Relaxed surfaces of BaIr2P2 (P3221)

Miller indices refer to the conventional cell with roughly a = 6.9 Å, c = 7.2 Å. A slab's termination, or an adsorbate's site, needn't be the most stable one. Unless it was free, the lattice is the bulk crystal's, which may come from another functional.

A (10-10) slab (6 Ba, 12 Ir and 12 P atoms), relaxed in r2SCAN with the first 12 atoms held:
30
Lattice="6.8506 0 0 0 7.2304 0 0 0 26.8963" pbc="T T F"
Ir 2.595 2.41 11.823
Ba 6.201 2.41 11.823
Ir 6.807 6.025 11.823
Ir 3.84 0 12.542
P 1.548 0.298 12.592
P 5.03 5.118 13.064
P 3.698 2.112 13.833
Ba 2.037 4.82 14.227
Ir 1.734 1.205 14.752
Ir 5.16 3.615 14.827
Ba 5.462 0 15.351
P 0.272 2.708 15.745
P 0.112 2.361 8.073
Ba 5.303 4.969 8.066
Ir 5.211 1.317 9.017
Ir 1.673 3.515 9.11
Ba 1.952 0.028 9.286
P 3.69 2.752 9.823
P 5.014 6.903 10.567
Ir 3.867 4.828 11.048
P 1.567 4.561 11.09
P 1.598 6.959 16.484
P 4.84 4.457 17.031
Ir 0.323 4.768 16.983
Ir 5.766 2.311 17.542
Ir 3.255 6.019 17.725
Ir 0.226 7.207 18.281
P 4.865 0.355 18.431
Ba 2.379 2.416 18.412
P 1.348 5.346 18.981

A (10-12) slab (12 Ba, 24 Ir and 24 P atoms), relaxed in r2SCAN:
60
Lattice="6.8506 0 0 0 13.895 0 0 0 28.4293" pbc="T T F"
P 1.631 11.95 8.05
Ir 3.806 12.088 8.323
P 0.221 6.73 8.882
Ba 1.926 0.912 9.202
Ba 2.791 4.907 9.439
Ir 5.462 8.289 9.398
P 5.072 10.501 9.413
Ba 2.127 9.191 9.558
Ir 6.816 12.063 9.621
P 5.024 13.588 9.607
Ir 5.971 4.95 9.801
Ir 5.078 1.905 10.209
P 0.136 3.113 10.49
P 4.978 6.767 10.987
Ir 3.888 11.998 10.992
Ir 0.465 6.894 11.295
P 1.578 12.088 11.269
P 3.603 1.828 11.878
Ir 1.671 3.061 12.208
Ba 5.5 9.615 12.428
P 1.63 5.358 12.525
Ir 3.383 6.907 12.637
Ba 6.162 13.885 12.638
Ir 2.539 13.842 12.659
P 1.607 8.431 12.762
Ba 5.427 4.239 12.965
Ir 1.735 10.699 13.165
P 3.702 11.975 13.433
P 1.554 1.669 14.102
Ir 0.432 6.912 14.089
Ir 3.857 1.817 14.34
P 4.979 7.061 14.327
P 0.277 10.649 14.997
Ir 5.16 11.926 15.265
Ba 2.002 4.49 15.465
P 5.032 0.299 15.667
Ir 6.808 1.822 15.792
Ba 2.737 8.74 15.792
Ir 5.965 8.782 15.77
P 5.055 3.371 15.905
Ba 2.074 13.009 16.001
Ir 5.096 5.669 16.221
P 0.178 6.902 16.551
Ir 3.89 1.835 17.135
P 5.003 10.537 17.161
P 1.552 1.963 17.443
Ir 0.463 10.627 17.437
P 3.561 5.616 17.94
Ir 1.653 6.824 18.22
Ir 2.546 3.779 18.629
P 1.599 9.037 18.822
Ir 3.391 10.562 18.808
Ba 5.552 13.433 18.871
Ir 2.037 0.44 19.031
Ba 6.216 3.823 18.99
P 1.647 12.123 19.017
Ba 5.351 7.817 19.227
P 3.646 1.999 19.548
Ir 0.381 10.537 20.107
P 5.056 10.674 20.38

A (20-21) slab (24 Ba, 48 Ir and 48 P atoms), relaxed in r2SCAN with the first 54 atoms held:
120
Lattice="13.7011 0 0 3.4253 15.6306 0 0 0 26.7776" pbc="T T F"
P 8.455 10.954 11.448
P 15.306 10.954 11.448
Ir 5.16 6.693 11.525
Ir 12.01 6.693 11.525
Ba 2.037 5.35 11.622
Ba 8.888 5.35 11.622
Ir 7.266 13.106 11.767
Ir 14.116 13.106 11.767
P 4.974 13.363 11.927
P 11.824 13.363 11.927
Ir 6.02 15.609 12.017
Ba 9.627 15.609 12.017
Ir 12.871 15.609 12.017
Ba 16.477 15.609 12.017
P 1.548 2.224 12.107
P 8.399 2.224 12.107
Ir 3.84 2.481 12.266
Ir 10.691 2.481 12.266
Ba 5.462 10.236 12.411
Ba 12.313 10.236 12.411
Ir 8.585 8.894 12.509
Ir 15.435 8.894 12.509
P 5.03 4.633 12.585
P 11.88 4.633 12.585
P 3.698 7.706 13.014
P 10.548 7.706 13.014
Ir 6.807 3.323 13.389
Ir 13.658 3.323 13.389
P 7.123 14.57 13.763
P 13.973 14.57 13.763
P 5.03 2.012 14.193
P 11.88 2.012 14.193
Ir 5.16 13.382 14.269
Ir 12.01 13.382 14.269
Ba 8.888 12.039 14.366
Ba 15.738 12.039 14.366
Ir 3.84 4.165 14.511
Ir 10.691 4.165 14.511
P 1.548 4.421 14.671
P 8.399 4.421 14.671
Ir 2.595 6.667 14.761
Ba 6.201 6.667 14.761
Ir 9.446 6.667 14.761
Ba 13.052 6.667 14.761
P 8.399 8.913 14.851
P 15.25 8.913 14.851
Ir 3.84 9.17 15.011
Ir 10.691 9.17 15.011
Ba 2.037 1.295 15.156
Ba 8.888 1.295 15.156
P 5.03 11.322 15.329
P 11.88 11.322 15.329
Ir 8.585 15.583 15.253
Ir 15.435 15.583 15.253
Ir 2.876 6.049 8.473
P 13.759 1.224 8.599
P 6.911 1.163 8.657
P 1.342 4.392 8.735
Ba 2.298 9.081 8.676
Ba 5.365 14.309 8.691
Ba 12.248 14.322 8.683
P 8.084 4.416 8.821
Ba 4.88 3.679 8.89
Ba 9.235 8.911 8.853
Ir 5.102 0.005 9.086
Ir 11.964 0.052 9.089
Ba 11.805 3.771 9.097
P 4.775 6.958 9.103
P 11.783 6.956 9.145
Ir 13.989 6.334 9.306
Ir 6.968 6.256 9.361
P 4.934 11.095 9.375
P 11.783 11.124 9.378
Ir 5.823 8.963 9.539
Ir 12.713 9.026 9.543
Ir 7.165 11.415 9.62
Ir 14.018 11.463 9.615
P 8.37 13.474 9.732
P 15.254 13.521 9.746
Ir 1.609 2.294 9.801
Ir 8.422 2.328 9.791
P 3.585 1.099 10.299
P 10.419 1.116 10.292
Ir 10.178 12.274 10.648
Ir 3.327 12.284 10.65
P 13.994 7.905 11.046
P 7.13 7.898 11.051
P 3.717 14.371 15.733
P 10.557 14.378 15.728
Ir 6.752 9.998 16.131
Ir 13.604 9.998 16.125
P 3.584 5.541 16.478
P 10.419 5.535 16.488
Ir 1.603 4.348 16.976
Ir 8.428 4.322 16.988
P 4.962 8.777 17.038
P 11.812 8.779 17.038
Ir 3.736 10.821 17.16
Ir 10.596 10.852 17.16
Ir 9.251 13.307 17.239
Ir 16.136 13.255 17.237
Ir 6.968 0.39 17.414
P 8.365 11.176 17.406
P 15.203 11.156 17.395
Ir 0.285 0.312 17.474
P 15.204 15.325 17.63
Ba 11.806 2.88 17.68
Ir 5.111 6.625 17.693
Ir 11.958 6.61 17.687
P 8.201 15.312 17.676
Ba 4.877 2.962 17.889
Ba 12.659 13.361 17.926
P 8.08 2.23 17.953
P 1.342 2.253 18.045
P 6.919 5.472 18.138
Ba 1.948 7.95 18.09
Ba 8.815 7.972 18.092
Ba 5.722 13.196 18.103
P 13.75 5.431 18.166
Ir 2.877 0.593 18.302

A (10-11) slab (18 Ba, 36 Ir and 36 P atoms), relaxed in r2SCAN with the first 32 atoms held:
90
Lattice="9.9604 0 0 -4.7117 12.8655 0 0 0 29.5593" pbc="T T F"
Ir 0.825 0.348 12.486
Ir -1.531 6.781 12.486
P 8.777 1.506 12.87
P 6.421 7.938 12.87
Ir 6.68 0.6 13.28
Ir 4.324 7.032 13.28
P 3.794 4.747 13.415
P 1.438 11.18 13.415
Ba 6.838 3.983 13.581
Ba 4.483 10.415 13.581
Ir 0.251 3.298 13.807
Ir -2.104 9.731 13.807
P -0.35 5.518 14.035
P -2.706 11.951 14.035
Ba 3.241 1.878 14.78
Ir 2.001 5.265 14.78
Ba 0.885 8.311 14.78
Ir -0.355 11.698 14.78
P 5.988 0.544 15.525
P 3.633 6.977 15.525
Ir 4.607 4.893 15.753
Ir 2.251 11.326 15.753
Ba 9.096 1.162 15.979
Ba 6.74 7.595 15.979
P 0.967 3.712 16.144
P -1.389 10.145 16.144
Ir -0.914 5.114 16.279
Ir -3.27 11.547 16.279
P 6.86 4.451 16.689
P 4.504 10.884 16.689
Ir 6.074 2.271 17.073
Ir 3.718 8.703 17.073
P 1.295 6.362 8.304
P -1.204 12.607 8.304
Ir 0.893 11.768 8.386
Ba -0.791 8.93 8.521
Ba 1.704 2.487 8.625
P 8.555 3.152 8.904
P 6.068 9.46 8.929
Ir -3.068 11.595 8.997
Ir -0.491 5.236 9.063
Ir 4.828 1.28 9.436
P 4.537 3.539 9.395
Ir 2.256 7.97 9.469
P 2.027 10.253 9.516
Ba 8.056 0.243 9.762
Ba 5.381 6.531 9.798
Ir 6.685 3.429 10.261
Ir 4.253 9.883 10.287
P -1.686 5.063 10.979
P -4.05 11.476 11.013
Ir -0.605 2.993 11.171
Ir -3.01 9.394 11.166
Ba -0.877 12.098 11.44
Ba 1.481 5.705 11.477
P 5.694 1.797 11.585
P 3.309 8.234 11.615
Ir 3.827 3.208 11.659
Ir 1.453 9.62 11.711
P 1.626 2.523 12.035
P -0.768 8.954 12.033
P 4.068 3.428 17.527
P 1.724 9.857 17.526
Ir -0.4 8.929 17.846
Ir 1.942 2.528 17.904
P 1.431 0.247 17.961
P -0.926 6.668 17.963
Ba 2.124 5.94 18.096
Ba -0.224 12.34 18.117
Ir 5.499 5.21 18.393
Ir 3.119 11.66 18.388
P 7.32 1.072 18.549
P 4.955 7.476 18.573
Ir 9.587 0.871 19.278
Ir 7.246 7.303 19.287
Ba 5.89 10.385 19.749
Ba -1.429 4.053 19.814
Ir 2.408 0.418 20.12
Ir 0.066 7.149 20.105
P -1.257 9.017 20.054
P 1.191 2.345 20.163
Ir 6.422 0.567 20.548
Ir 3.999 6.837 20.51
P 6.065 5.819 20.635
P 3.683 12.32 20.649
Ba 4.063 3.344 20.939
Ba 1.714 9.889 21.056
P 1.892 6.605 21.233
Ir -1.377 10.931 21.152
P 4.37 0.066 21.278

A (10-12) slab (36 Ba, 72 Ir and 72 P atoms), relaxed in r2SCAN:
180
Lattice="6.8506 0 0 0 41.6849 0 0 0 28.4293" pbc="T T F"
P 1.839 11.831 8.035
P 1.839 25.726 8.035
P 1.839 39.621 8.035
Ir 4.003 11.812 8.527
Ir 4.003 25.707 8.527
Ir 4.003 39.602 8.527
P 5.536 10.131 8.619
P 5.536 24.026 8.619
P 5.536 37.921 8.619
P 0.419 6.545 8.781
P 0.419 20.44 8.781
P 0.419 34.335 8.781
Ba 1.904 0.807 9.227
Ir 5.618 8.048 9.197
Ba 1.904 14.702 9.227
Ir 5.618 21.942 9.197
Ba 1.904 28.597 9.227
Ir 5.618 35.837 9.197
Ba 2.87 4.727 9.417
Ba 2.87 18.622 9.417
Ba 2.87 32.517 9.417
Ba 2.253 9.075 9.477
Ir 6.811 11.963 9.452
Ba 2.253 22.97 9.477
Ir 6.811 25.858 9.452
Ba 2.253 36.865 9.477
Ir 6.811 39.753 9.452
P 5.023 13.485 9.731
P 5.023 27.38 9.731
P 5.023 41.275 9.731
Ir 6.02 4.924 9.769
Ir 6.02 18.819 9.769
Ir 6.02 32.714 9.769
Ir 5.081 1.831 10.256
Ir 5.081 15.726 10.256
Ir 5.081 29.621 10.256
P 0.126 3.066 10.494
P 0.126 16.961 10.494
P 0.126 30.856 10.494
P 4.917 6.733 10.899
P 4.917 20.628 10.899
P 4.917 34.523 10.899
Ir 3.69 12.111 11.094
Ir 3.69 26.006 11.094
Ir 3.69 39.901 11.094
Ir 0.461 6.874 11.214
P 1.407 12.067 11.212
Ir 0.461 20.769 11.214
P 1.407 25.962 11.212
Ir 0.461 34.664 11.214
P 1.407 39.857 11.212
P 3.566 1.81 11.9
P 3.566 15.705 11.9
P 3.566 29.6 11.9
Ba 5.401 9.686 12.148
Ba 5.401 23.581 12.148
Ba 5.401 37.476 12.148
Ir 1.649 3.04 12.232
Ir 1.649 16.935 12.232
Ir 1.649 30.83 12.232
P 1.587 5.338 12.484
Ir 3.296 6.922 12.549
P 1.587 19.233 12.484
Ir 3.296 20.817 12.549
P 1.587 33.128 12.484
Ir 3.296 34.712 12.549
P 1.521 8.457 12.663
Ir 2.425 13.871 12.743
Ba 6.102 13.856 12.715
P 1.521 22.352 12.663
Ir 2.425 27.766 12.743
Ba 6.102 27.751 12.715
P 1.521 36.247 12.663
Ba 6.102 41.646 12.715
Ir 2.425 41.661 12.743
Ba 5.38 4.248 12.932
Ba 5.38 18.143 12.932
Ba 5.38 32.038 12.932
Ir 1.616 10.742 13.096
Ir 1.616 24.637 13.096
Ir 1.616 38.532 13.096
P 3.552 11.997 13.504
P 3.552 25.892 13.504
P 3.552 39.787 13.504
Ir 0.374 6.928 14.004
Ir 0.374 20.823 14.004
Ir 0.374 34.718 14.004
P 1.488 1.666 14.153
P 4.913 7.106 14.212
P 1.488 15.561 14.153
P 4.913 21 14.212
P 1.488 29.456 14.153
P 4.913 34.895 14.212
Ir 3.799 1.843 14.361
Ir 3.799 15.738 14.361
Ir 3.799 29.633 14.361
P 0.127 10.67 14.861
P 0.127 24.565 14.861
P 0.127 38.46 14.861
Ir 5.041 11.924 15.269
Ir 5.041 25.819 15.269
Ir 5.041 39.714 15.269
Ba 1.954 4.523 15.433
Ba 1.954 18.418 15.433
Ba 1.954 32.313 15.433
Ba 2.677 8.81 15.649
Ir 5.85 8.795 15.622
Ba 2.677 22.705 15.649
Ir 5.85 22.69 15.622
Ba 2.677 36.6 15.649
Ir 5.85 36.585 15.622
P 4.947 0.315 15.702
P 4.947 14.21 15.702
P 4.947 28.105 15.702
Ir 6.721 1.85 15.816
Ir 6.721 15.745 15.816
Ir 6.721 29.64 15.816
P 5.012 3.434 15.88
P 5.012 17.329 15.88
P 5.012 31.224 15.88
Ir 5.074 5.731 16.133
Ir 5.074 19.626 16.133
Ir 5.074 33.521 16.133
Ba 1.976 12.98 16.217
Ba 1.976 26.875 16.217
Ba 1.976 40.77 16.217
P 0.141 6.961 16.464
P 0.141 20.856 16.464
P 0.141 34.751 16.464
Ir 3.887 1.897 17.15
P 4.832 10.6 17.153
Ir 3.887 15.792 17.15
P 4.832 24.495 17.153
Ir 3.887 29.687 17.15
P 4.832 38.39 17.153
Ir 0.265 10.556 17.271
Ir 0.265 24.451 17.271
Ir 0.265 38.346 17.271
P 1.491 2.038 17.466
P 1.491 15.933 17.466
P 1.491 29.828 17.466
P 3.551 5.706 17.87
P 3.551 19.601 17.87
P 3.551 33.496 17.87
Ir 1.656 6.94 18.109
Ir 1.656 20.835 18.109
Ir 1.656 34.73 18.109
Ir 2.595 3.848 18.595
P 1.598 9.181 18.634
Ir 2.595 17.743 18.595
P 1.598 23.076 18.634
Ir 2.595 31.638 18.595
P 1.598 36.971 18.634
Ba 6.296 4.045 18.947
Ir 3.386 10.704 18.913
Ba 5.678 13.591 18.888
Ba 6.296 17.94 18.947
Ir 3.386 24.599 18.913
Ba 5.678 27.486 18.888
Ba 6.296 31.835 18.947
Ir 3.386 38.494 18.913
Ba 5.678 41.381 18.888
Ba 5.33 7.964 19.137
Ba 5.33 21.859 19.137
Ba 5.33 35.754 19.137
Ir 2.192 0.724 19.168
Ir 2.192 14.619 19.168
Ir 2.192 28.514 19.168
P 3.844 2.226 19.584
P 3.844 16.121 19.584
P 3.844 30.016 19.584
P 2.111 12.536 19.746
P 2.111 26.431 19.746
P 2.111 40.326 19.746
Ir 0.578 10.854 19.838
Ir 0.578 24.749 19.838
Ir 0.578 38.644 19.838
P 5.265 10.835 20.33
P 5.265 24.73 20.33
P 5.265 38.625 20.33
